Relaxed point defects in Y4Si3 (I-43d)

Each is one defect in a periodic cell, named by the atoms that it adds and removes. Nearby atoms may have rearranged, and its site needn't be the most stable one. Unless it was free, the lattice is the bulk crystal's, which may come from another functional.

One Y vacancy (Si24Y31), relaxed in r2SCAN:
55
Lattice="-8.7946 -8.7946 0 -8.7946 0 8.7946 17.5892 17.5892 -17.5892" pbc="T T T"
Y 14.82 15.963 -15.978
Y 11.571 11.571 -14.813
Si 8.78 11.115 -14.16
Si 6.624 7.729 -13.208
Si 11.003 14.319 -13.184
Y 4.982 4.982 -12.607
Y 3.825 8.247 -12.556
Y 7.169 10.423 -11.571
Y 10.41 11.573 -11.569
Si 7.7 13.211 -10.99
Y 7.168 7.168 -10.421
Y 10.406 14.82 -10.421
Si 4.381 6.624 -9.86
Y 5.04 12.598 -9.38
Y 3.51 9.381 -9.238
Si 2.222 3.286 -8.801
Si 6.515 9.853 -8.809
Y 0.525 0.525 -8.27
Y -0.554 3.818 -8.217
Si 0.025 6.613 -7.77
Y 2.792 6.019 -7.176
Y 6.018 7.169 -7.167
Si 5.525 13.199 -6.586
Si 3.43 8.78 -6.475
Y -2.775 1.615 -6.017
Y 2.775 2.775 -6.02
Si -0.007 2.222 -5.508
Y 0.586 8.351 -5.284
Y -0.548 5.034 -4.97
Si -2.196 -1.094 -4.378
Si 2.222 5.496 -4.406
Y -3.803 -3.803 -3.803
Y -4.992 -0.586 -3.754
Si -4.39 2.208 -3.27
Y -1.626 1.611 -2.769
Y 1.619 2.792 -2.776
Si 1.059 8.78 -2.28
Si -1.065 4.381 -2.171
Y -7.167 -2.777 -1.625
Y -1.573 -1.573 -1.573
Si -4.378 -2.196 -1.094
Y -4.977 0.578 -0.554
Y -3.761 3.825 -0.548
Si -6.475 -5.365 -0.015
Si -2.181 1.024 0.025
Y -9.238 -5.284 0.586
Si -8.809 -2.28 1.059
Y -6.017 -2.775 1.615
Si -5.508 -0.007 2.222
Si -3.298 4.388 2.222
Y -11.57 -7.176 2.792
Y -9.38 -3.754 3.803
Y -8.217 -0.554 3.818
Si -13.201 -6.572 5.496
Si -7.77 0.025 6.613

One Si vacancy (Si23Y32), relaxed in r2SCAN:
55
Lattice="-8.7946 -8.7946 0 -8.7946 0 8.7946 17.5892 17.5892 -17.5892" pbc="T T T"
Y 9.275 9.408 -17.041
Y 14.822 15.977 -15.988
Si 8.835 10.957 -14.309
Si 6.551 7.685 -13.186
Si 11.002 14.268 -13.189
Y 4.982 4.989 -12.607
Y 12.584 17.023 -12.606
Y 10.411 11.559 -11.582
Y 7.157 10.414 -11.537
Si 7.695 13.192 -10.993
Y 1.617 6.031 -10.405
Y 7.17 7.178 -10.421
Si 4.389 6.619 -9.817
Y 3.777 9.377 -9.367
Y 4.979 12.604 -9.36
Si 2.207 3.321 -8.798
Si 6.556 9.877 -8.759
Y 0.568 0.598 -8.208
Y -0.561 3.854 -8.215
Si 0.04 6.632 -7.678
Y 2.819 6.023 -7.178
Y 6.116 7.145 -7.209
Si 5.519 13.199 -6.589
Y -2.679 1.65 -5.983
Y 2.819 11.566 -6.013
Si 0.045 2.204 -5.487
Y -0.574 4.969 -4.979
Y 0.48 8.181 -4.946
Si -2.239 -1.082 -4.433
Si 2.207 5.574 -4.42
Y -3.815 -3.809 -3.832
Y 3.777 8.212 -3.824
Si -4.406 2.176 -3.375
Y -1.624 1.617 -2.771
Y 1.614 2.783 -2.79
Si -1.099 4.397 -2.199
Si 1.076 8.788 -2.191
Y -1.637 -1.619 -1.655
Y -7.18 -2.783 -1.607
Si -4.406 -2.202 -1.123
Y -5.005 0.566 -0.585
Y -3.813 3.806 -0.585
Si -6.588 -5.574 0.023
Si -2.243 1.109 -0.006
Y -9.369 -4.969 0.582
Si -8.75 -2.204 1.089
Y -5.988 -2.784 1.632
Si -5.497 0 2.199
Si -3.275 4.39 2.192
Y -11.562 -7.182 2.797
Y -5.988 2.784 2.765
Y -9.356 -3.854 3.818
Y -8.226 -0.598 3.811
Si -13.201 -6.593 5.52
Si -7.718 0.007 6.588

One interstitial N atom (NSi24Y32), relaxed in r2SCAN with the lattice free:
57
Lattice="8.7951 8.7692 -0.0556 8.7562 -0.0166 8.7873 -17.4923 -17.5252 -17.5613" pbc="T T T"
Si -11.985 -13.151 -15.375
Y -14.68 -14.758 -14.823
Y -8.172 -9.38 -13.803
Y -9.333 -12.749 -13.73
Y -4.915 -9.316 -12.637
Si -4.363 -6.548 -12.109
Y -10.41 -15.856 -11.434
Si -7.631 -8.784 -11.036
Si -9.889 -13.064 -10.883
Y -7.127 -11.579 -10.431
Si -4.34 -10.956 -9.914
Y -4.906 -8.18 -9.379
Y -3.753 -4.919 -9.377
Si -6.556 -14.275 -8.845
Si -2.152 -7.686 -8.722
Y -8.151 -8.21 -8.288
Y -8.148 -16.946 -8.195
Y -0.511 -4.941 -8.222
Si 0.041 -2.159 -7.702
Y -5.984 -11.508 -7.155
Y -2.717 -10.382 -7.171
Si -5.425 -8.764 -6.604
Si -3.206 -4.351 -6.591
Y -5.752 -5.957 -6.079
Y -2.666 -7.151 -5.977
Si 0.09 -6.565 -5.507
Y -0.531 -3.757 -5.005
Y 0.521 -0.377 -4.992
Si -2.186 -9.867 -4.387
Si 2.233 -3.248 -4.437
Y 4.99 -3.778 -3.854
Y 3.812 -0.548 -3.865
Si 4.384 2.218 -3.328
Y 1.63 -6.014 -2.83
Y -1.629 -7.142 -2.739
Si -1.091 -4.36 -2.251
Si 1.123 -0.02 -2.183
Y 1.641 -2.776 -1.655
Y 7.173 -1.575 -1.646
Si 4.403 -2.174 -1.117
Y 3.814 0.593 -0.589
Y 4.954 3.815 -0.613
Si 2.224 -5.486 -0.036
Si 6.599 1.126 -0.016
Y 8.232 3.862 0.443
Si 8.788 6.6 1.049
Y 2.761 -2.769 1.62
Y 6.017 -1.562 1.612
Si 3.307 -0.011 2.199
Si 9.074 2.307 2.787
Y 6.205 1.684 2.891
N 8.134 2.142 4.265
Si 10.945 5.437 4.345
Si 6.562 -1.118 4.405
Y 4.963 -3.799 4.978
Y 10.242 2.685 5.819
Y 15.939 7.151 7.133

One interstitial S atom (SSi30Y40), relaxed in r2SCAN with the lattice free:
71
Lattice="0.0005 0.0171 -8.7883 0.0103 -8.8046 -8.7712 -22.2088 -21.9874 -21.9271" pbc="T T T"
Si -22.19 -28.532 -36.224
Y -20.224 -28.244 -33.532
Y -20.437 -24.824 -32.375
Si -17.692 -24.219 -31.818
Si -19.867 -27.544 -30.693
Y -21.59 -30.15 -30.127
Si -22.173 -24.139 -29.619
Y -19.381 -24.775 -29.125
Y -16.089 -23.656 -29.096
Si -18.855 -22.001 -28.508
Y -16.082 -20.392 -27.943
Si -13.29 -19.828 -27.432
Y -21.609 -22.548 -26.907
Si -19.916 -25.309 -26.37
Si -15.493 -23.146 -26.327
Y -18.273 -22.621 -25.756
Y -17.153 -17.038 -25.776
Si -17.554 -19.858 -25.268
Y -14.84 -20.422 -24.7
Y -11.648 -19.239 -24.718
Si -21.017 -22.07 -24.118
Si -14.394 -17.622 -24.134
Y -11.678 -15.997 -23.558
Y -14.926 -14.845 -23.567
Si -8.894 -15.424 -23.038
Y -18.276 -21.464 -22.474
Y -17.128 -18.205 -22.516
Si -15.493 -20.942 -21.933
Si -11.092 -18.723 -21.941
Y -13.877 -18.207 -21.361
Y -12.734 -12.639 -21.366
Si -13.306 -15.422 -20.845
Y -10.522 -16.005 -20.32
Y -7.279 -14.853 -20.328
Si -10.006 -13.22 -19.753
Si -16.594 -17.63 -19.748
Y -19.359 -19.22 -19.192
Y -7.269 -11.576 -19.183
Y -10.523 -10.436 -19.189
Si -4.431 -11.019 -18.727
Y -13.885 -17.063 -18.122
Y -12.733 -13.813 -18.139
Si -11.096 -16.54 -17.547
Si -6.774 -14.344 -17.529
Y -9.516 -13.802 -16.973
Y -8.315 -8.233 -16.993
Si -8.887 -11.019 -16.47
Y -2.765 -10.446 -15.967
Y -6.101 -11.586 -15.941
Si -12.193 -13.228 -15.359
Si -5.548 -8.814 -15.397
Y -2.784 -7.147 -14.77
Y -6.122 -6.051 -14.793
Y -9.51 -12.656 -13.743
Y -8.314 -9.402 -13.746
Si -6.769 -12.092 -13.187
Si -2.202 -9.803 -13.207
Y -4.065 -12.643 -12.645
Y -5.023 -9.379 -12.627
Si -4.528 -6.618 -12.087
Y -1.665 -6.901 -11.522
Si -7.789 -8.828 -10.974
S -0.029 -4.841 -10.942
Si -2.029 -3.95 -10.766
Y -1.602 -10.086 -10.407
Y -5.037 -8.278 -9.379
Y -4.069 -5.041 -9.238
Si -2.232 -7.606 -8.797
Y -0.641 -4.89 -8.258
Si -3.338 -4.39 -6.556
Y -0.642 -3.823 -4.776

One interstitial O atom (OSi30Y40), relaxed in r2SCAN with the lattice free:
71
Lattice="-0.0084 -8.8021 0.0052 -0.0281 -8.8072 8.8205 -21.9669 21.997 -22.0018" pbc="T T T"
Y -21.413 13.701 -21.378
Si -21.966 19.727 -20.841
Y -21.414 12.616 -18.123
Si -19.781 9.933 -17.627
Y -18.131 12.641 -17.082
Si -17.541 15.402 -16.566
Y -20.322 16.003 -16.105
Si -20.854 13.258 -15.348
Y -20.377 10.454 -14.839
Si -17.571 10.983 -14.336
Y -18.112 13.771 -13.851
Y -16.895 8.218 -13.792
Si -19.638 7.971 -13.361
Si -15.361 5.486 -13.22
Y -13.711 8.216 -12.61
O -20.736 7.013 -12.392
Si -13.149 10.994 -12.108
Y -19.16 10.507 -11.585
Y -15.911 11.591 -11.588
Si -18.667 4.453 -11.04
Si -16.45 8.824 -11.006
Y -19.305 7.222 -10.581
Y -15.986 6.043 -10.444
Si -13.18 6.588 -9.907
Y -12.601 3.809 -9.378
Y -13.756 9.365 -9.366
Si -10.979 1.085 -8.793
Si -15.38 3.289 -8.8
Y -17.032 0.567 -8.233
Y -8.208 0.557 -8.206
Y -9.362 3.804 -8.214
Si -8.78 6.582 -7.691
Y -14.803 6.007 -7.196
Y -11.556 7.162 -7.171
Si -14.268 -0.02 -6.58
Si -12.084 4.383 -6.595
Y -11.558 1.606 -6.011
Y -14.811 2.758 -6.022
Y -6.005 2.757 -6.003
Si -8.784 2.179 -5.481
Y -8.206 -0.599 -4.957
Y -9.361 4.958 -4.964
Si -6.596 -3.321 -4.375
Si -10.982 -1.124 -4.384
Y -3.823 -3.853 -3.794
Y -12.613 -3.843 -3.808
Y -4.971 -0.601 -3.791
Si -4.392 2.177 -3.263
Y -10.408 1.601 -2.756
Y -7.169 2.755 -2.755
Si -9.898 -4.421 -2.176
Si -7.697 -0.023 -2.173
Y -7.185 -2.803 -1.594
Y -10.427 -1.643 -1.597
Y -1.64 -1.64 -1.578
Si -4.409 -2.23 -1.066
Y -4.993 -8.253 -0.535
Y -3.845 -5.007 -0.547
Si -6.613 -5.53 0.036
Si -2.219 -7.741 0.055
Y -0.626 -5.031 0.621
Y -2.788 -10.457 1.672
Y -6.032 -2.805 1.659
Si -5.513 -8.831 2.247
Si -3.327 -4.432 2.24
Y -2.789 -7.208 2.841
Si -0.073 -6.623 3.489
Y -0.619 -12.625 3.869
Si -2.218 -9.927 4.459
Y -1.63 -7.193 6.103
Si -1.104 -13.21 6.66

One interstitial C atom (CSi30Y40), relaxed in r2SCAN with the lattice free:
71
Lattice="0.0199 0.0106 -8.7953 -0.0732 -8.8073 8.806 -21.8184 21.8852 -21.9648" pbc="T T T"
Y -21.233 21.236 -26.891
Si -19.493 18.473 -26.468
C -18.709 17.081 -25.379
Y -20.045 18.869 -23.72
Y -16.951 16.971 -22.674
Y -18.074 13.71 -22.478
Si -15.28 14.312 -22.028
Si -19.659 16.319 -21.873
Y -21.291 13.589 -21.331
Y -15.877 11.573 -20.366
Si -18.617 13.086 -19.746
Y -15.846 14.834 -19.265
Y -19.105 15.899 -19.047
Y -13.639 9.398 -18.21
Si -10.887 9.911 -17.598
Si -15.289 12.219 -17.594
Y -16.771 9.452 -17.033
Y -18.057 12.635 -16.975
Si -17.59 15.515 -16.517
Y -11.494 7.186 -15.978
Y -20.447 15.682 -15.8
Si -14.17 8.823 -15.43
Si -20.744 12.885 -15.306
Y -11.478 10.427 -14.822
Y -14.702 11.622 -14.821
Si -17.448 10.974 -14.279
Y -9.32 4.977 -13.766
Si -6.539 5.48 -13.187
Si -10.931 7.705 -13.197
Y -13.733 8.236 -12.651
Y -12.569 4.993 -12.622
Si -13.109 11.008 -12.108
Y -7.149 2.76 -11.56
Y -19.105 10.297 -11.643
Si -9.847 4.393 -10.992
Si -16.413 8.785 -11.041
Y -7.104 6.004 -10.408
Y -10.353 7.174 -10.423
Si -13.136 6.608 -9.916
Y -12.569 3.842 -9.379
Y -3.774 3.785 -9.356
Si -2.172 1.05 -8.769
Si -6.558 3.275 -8.785
Y -8.19 0.561 -8.205
Y -9.332 3.81 -8.213
Si -8.739 6.585 -7.696
Y -5.97 5.987 -7.166
Y -14.801 6.068 -7.202
Si -5.485 -0.034 -6.581
Si -12.062 4.407 -6.6
Y -2.762 1.57 -6.003
Y -5.995 2.748 -6.004
Si -8.776 2.185 -5.489
Y -8.221 -0.598 -4.964
Si -2.195 -1.174 -4.362
Y -3.841 -3.868 -3.789
Y -4.976 -0.625 -3.803
Si -4.404 2.153 -3.29
Y -1.676 1.516 -2.755
Y -10.407 1.607 -2.774
Si -1.14 -4.491 -2.171
Si -7.694 -0.028 -2.187
Y -1.553 -1.713 -1.585
Si -4.389 -2.243 -1.083
Y -4.969 0.534 -0.563
Y -0.601 -5.033 0.632
Si -0.024 -2.269 1.166
Y -2.8 -1.682 1.645
Si -3.339 -4.457 2.23
Si -0.072 -6.679 3.366
Y -0.631 -3.902 3.845

One interstitial B atom (BSi30Y40, net moment 0.6 μB), relaxed in r2SCAN with the lattice free:
71
Lattice="0.0338 0.0176 -8.8043 -0.0827 -8.8273 8.8219 -21.7994 21.9458 -21.9699" pbc="T T T"
Y -21.196 21.267 -26.884
Si -19.456 18.592 -26.464
B -18.653 17.206 -25.227
Y -20.053 18.91 -23.684
Y -16.983 17.008 -22.754
Y -18.043 13.724 -22.48
Si -15.246 14.333 -22.053
Si -19.659 16.341 -21.855
Y -21.261 13.62 -21.306
Y -15.838 11.59 -20.39
Si -18.572 13.132 -19.743
Y -15.819 14.859 -19.288
Y -19.088 15.939 -19.054
Si -10.852 9.917 -17.62
Si -15.257 12.231 -17.614
Y -16.669 9.523 -17.109
Y -18.025 12.662 -16.969
Si -17.564 15.52 -16.535
Y -20.482 15.67 -15.747
Si -14.153 8.818 -15.466
Si -20.739 12.902 -15.275
Y -11.458 10.428 -14.845
Y -14.686 11.621 -14.831
Si -17.427 10.998 -14.26
Y -8.132 8.208 -13.782
Si -6.519 5.473 -13.195
Si -10.918 7.704 -13.213
Y -13.735 8.234 -12.681
Y -12.549 4.987 -12.635
Si -13.086 11.008 -12.133
Y -19.088 10.329 -11.618
Si -16.392 8.789 -11.077
Si -9.827 4.383 -11.001
Y -7.089 5.998 -10.416
Y -10.336 7.167 -10.437
Si -13.114 6.593 -9.928
Y -12.548 3.828 -9.389
Y -3.76 3.78 -9.357
Y -13.62 9.372 -9.445
Si -2.157 1.037 -8.762
Si -6.542 3.261 -8.784
Y -8.171 0.541 -8.205
Y -9.315 3.797 -8.22
Si -8.725 6.576 -7.703
Y -14.781 6.04 -7.205
Y -5.957 5.978 -7.166
Y -11.499 7.16 -7.191
Si -5.474 -0.053 -6.576
Si -12.049 4.39 -6.605
Y -2.747 1.554 -5.996
Y -5.983 2.731 -6.002
Si -8.767 2.166 -5.489
Y -9.331 4.949 -4.973
Si -2.185 -1.197 -4.348
Y -3.829 -3.896 -3.778
Y -4.967 -0.647 -3.796
Si -4.404 2.134 -3.285
Y -10.399 1.587 -2.775
Y -7.163 2.731 -2.758
Y -1.682 1.492 -2.742
Si -7.689 -0.051 -2.181
Si -1.158 -4.52 -2.146
Y -1.557 -1.738 -1.569
Si -4.39 -2.268 -1.066
Y -4.965 0.511 -0.549
Y -0.606 -5.062 0.665
Si -0.022 -2.293 1.182
Y -2.792 -1.713 1.666
Si -3.332 -4.489 2.251
Si -0.066 -6.714 3.398
Y -0.611 -3.935 3.889
